Relaxed structures: Fd-3m Mg2GeO4(110) on P63/m Ba4Ta2O9(10-10)

2 cells of Mg2GeO4(110) on 1 of Ba4Ta2O9(10-10), with [1-10] along [1-210]; the film is strained by +4.4% and −0.1% in the plane and −0.7% along its normal. The learned potential PET-MAD placed the film on the substrate, for up to three pairs of terminations. DFT then relaxed up to 6 Å on each side of the interface, with the rest of the substrate held and the rest of the film rigid, and the same atoms of each slab alone.

The strained slab of Fd-3m Mg2GeO4(110) alone (28 Ge, 56 Mg and 112 O atoms), relaxed in r2SCAN+rVV10:
196
Lattice="6.0694 0 0 0 16.4172 0 0 0 33.6" pbc="T T F"
O 0.118 2.09 6.695
Mg 0.119 3.961 6.705
O 0.118 10.299 6.696
Mg 0.119 12.17 6.705
O 0.119 5.843 6.832
O 0.119 14.052 6.832
Ge 0.118 1.087 8.082
O 1.704 4.161 8.075
O 4.602 4.162 8.075
Mg 1.469 6.347 8.103
Mg 4.838 6.348 8.102
Ge 0.118 9.296 8.083
O 1.704 12.37 8.075
O 4.602 12.37 8.075
Mg 1.469 14.556 8.103
Mg 4.838 14.556 8.102
O 1.573 0.089 8.191
O 4.733 0.089 8.19
O 1.573 8.297 8.19
O 4.733 8.297 8.19
Ge 3.153 3.402 8.553
Ge 3.153 11.611 8.553
Mg 3.153 0.072 9.405
Mg 3.153 8.28 9.405
O 3.153 6.174 9.466
O 3.153 14.383 9.466
O 0.118 2.171 9.609
Mg 0.118 4.194 9.571
O 0.118 6.208 9.64
O 0.118 10.38 9.609
Mg 0.118 12.402 9.571
O 0.118 14.417 9.641
O 3.153 2.097 9.659
O 3.153 10.305 9.659
O 1.636 0.037 11.04
O 4.668 0.037 11.039
Mg 1.6 2.081 11.038
Mg 4.705 2.081 11.039
O 1.682 4.199 10.982
O 4.623 4.199 10.981
Ge 3.153 5.242 11.012
Ge 0.117 7.295 11.036
O 1.636 8.245 11.04
O 4.668 8.245 11.039
Mg 1.6 10.289 11.038
Mg 4.705 10.289 11.039
O 1.682 12.407 10.982
O 4.623 12.407 10.981
Ge 3.153 13.45 11.012
Ge 0.117 15.504 11.036
O 0.118 2.105 12.444
O 3.152 2.153 12.443
O 0.118 10.314 12.444
O 3.152 10.362 12.443
Mg 3.151 0.077 12.469
Mg 0.118 4.181 12.47
O 3.153 6.209 12.495
O 0.117 6.257 12.494
Mg 3.151 8.286 12.469
Mg 0.118 12.39 12.47
O 3.153 14.418 12.495
O 0.117 14.466 12.494
O 1.635 0.111 13.913
O 4.67 0.113 13.911
Ge 0.118 1.086 13.913
Ge 3.152 3.172 13.913
O 1.635 4.146 13.914
O 4.67 4.147 13.912
Mg 1.635 6.233 13.912
Mg 4.67 6.234 13.913
O 1.635 8.319 13.913
O 4.67 8.322 13.911
Ge 0.118 9.295 13.913
Ge 3.152 11.381 13.913
O 1.635 12.355 13.914
O 4.67 12.355 13.912
Mg 1.635 14.441 13.912
Mg 4.67 14.443 13.913
O 3.153 6.21 15.331
O 0.117 6.258 15.331
O 3.153 14.418 15.331
O 0.117 14.466 15.331
Mg 3.153 0.077 15.357
O 0.119 2.105 15.382
O 3.152 2.153 15.382
Mg 0.116 4.181 15.356
Mg 3.153 8.286 15.357
O 0.119 10.313 15.382
O 3.152 10.361 15.382
Mg 0.116 12.39 15.356
O 1.635 0.042 16.799
O 4.67 0.042 16.802
Mg 1.635 2.13 16.8
Mg 4.67 2.128 16.8
O 1.635 4.218 16.799
O 4.67 4.215 16.8
Ge 3.153 5.19 16.8
Ge 0.118 7.276 16.8
O 1.635 8.251 16.799
O 4.67 8.25 16.802
Mg 1.635 10.339 16.8
Mg 4.67 10.337 16.8
O 1.635 12.426 16.799
O 4.67 12.424 16.8
Ge 3.153 13.399 16.8
Ge 0.118 15.485 16.8
Mg 3.151 0.077 18.243
O 0.118 2.105 18.218
O 3.152 2.153 18.218
Mg 0.118 4.181 18.244
Mg 3.151 8.286 18.243
O 0.118 10.314 18.218
O 3.152 10.362 18.218
Mg 0.118 12.39 18.244
O 3.153 6.209 18.27
O 0.117 6.257 18.269
O 3.153 14.418 18.27
O 0.117 14.466 18.269
O 1.635 0.111 19.688
O 4.67 0.113 19.686
Ge 0.118 1.086 19.688
Ge 3.152 3.172 19.687
O 1.635 4.146 19.689
O 4.67 4.147 19.687
Mg 1.635 6.233 19.687
Mg 4.67 6.234 19.687
O 1.635 8.319 19.688
O 4.67 8.322 19.686
Ge 0.118 9.295 19.688
Ge 3.152 11.381 19.687
O 1.635 12.355 19.689
O 4.67 12.355 19.687
Mg 1.635 14.441 19.687
Mg 4.67 14.443 19.687
Mg 3.153 0.077 21.131
Mg 0.116 4.181 21.13
O 3.153 6.21 21.106
O 0.117 6.258 21.105
Mg 3.153 8.286 21.131
Mg 0.116 12.39 21.13
O 3.153 14.418 21.106
O 0.117 14.466 21.105
O 0.119 2.105 21.157
O 3.152 2.153 21.156
O 0.119 10.313 21.157
O 3.152 10.361 21.156
O 1.638 0.036 22.559
O 4.667 0.037 22.56
Mg 1.599 2.078 22.562
Mg 4.705 2.078 22.561
O 1.685 4.195 22.624
O 4.616 4.194 22.624
Ge 3.151 5.244 22.589
Ge 0.117 7.296 22.565
O 1.638 8.245 22.559
O 4.667 8.246 22.56
Mg 1.599 10.287 22.562
Mg 4.705 10.286 22.561
O 1.685 12.404 22.624
O 4.616 12.403 22.624
Ge 3.151 13.452 22.589
Ge 0.117 15.505 22.565
O 3.152 2.099 23.947
O 3.152 10.307 23.947
O 0.118 2.174 23.992
Mg 0.116 4.195 24.016
O 0.116 6.205 23.956
O 0.118 10.382 23.992
Mg 0.116 12.404 24.016
O 0.116 14.414 23.956
O 3.152 6.169 24.141
O 3.152 14.378 24.141
Mg 3.153 0.073 24.201
Mg 3.153 8.281 24.201
Ge 3.157 3.411 25.045
Ge 3.157 11.62 25.045
O 1.57 0.085 25.407
O 4.732 0.087 25.409
O 1.57 8.294 25.407
O 4.732 8.296 25.409
Ge 0.117 1.084 25.515
O 1.705 4.166 25.529
O 4.607 4.169 25.527
Mg 1.47 6.343 25.486
Mg 4.838 6.345 25.491
Ge 0.117 9.293 25.515
O 1.705 12.375 25.529
O 4.607 12.378 25.527
Mg 1.47 14.551 25.486
Mg 4.838 14.553 25.491
O 0.121 5.838 26.766
O 0.121 14.046 26.766
O 0.117 2.094 26.895
Mg 0.122 3.959 26.879
O 0.117 10.302 26.895
Mg 0.122 12.168 26.879
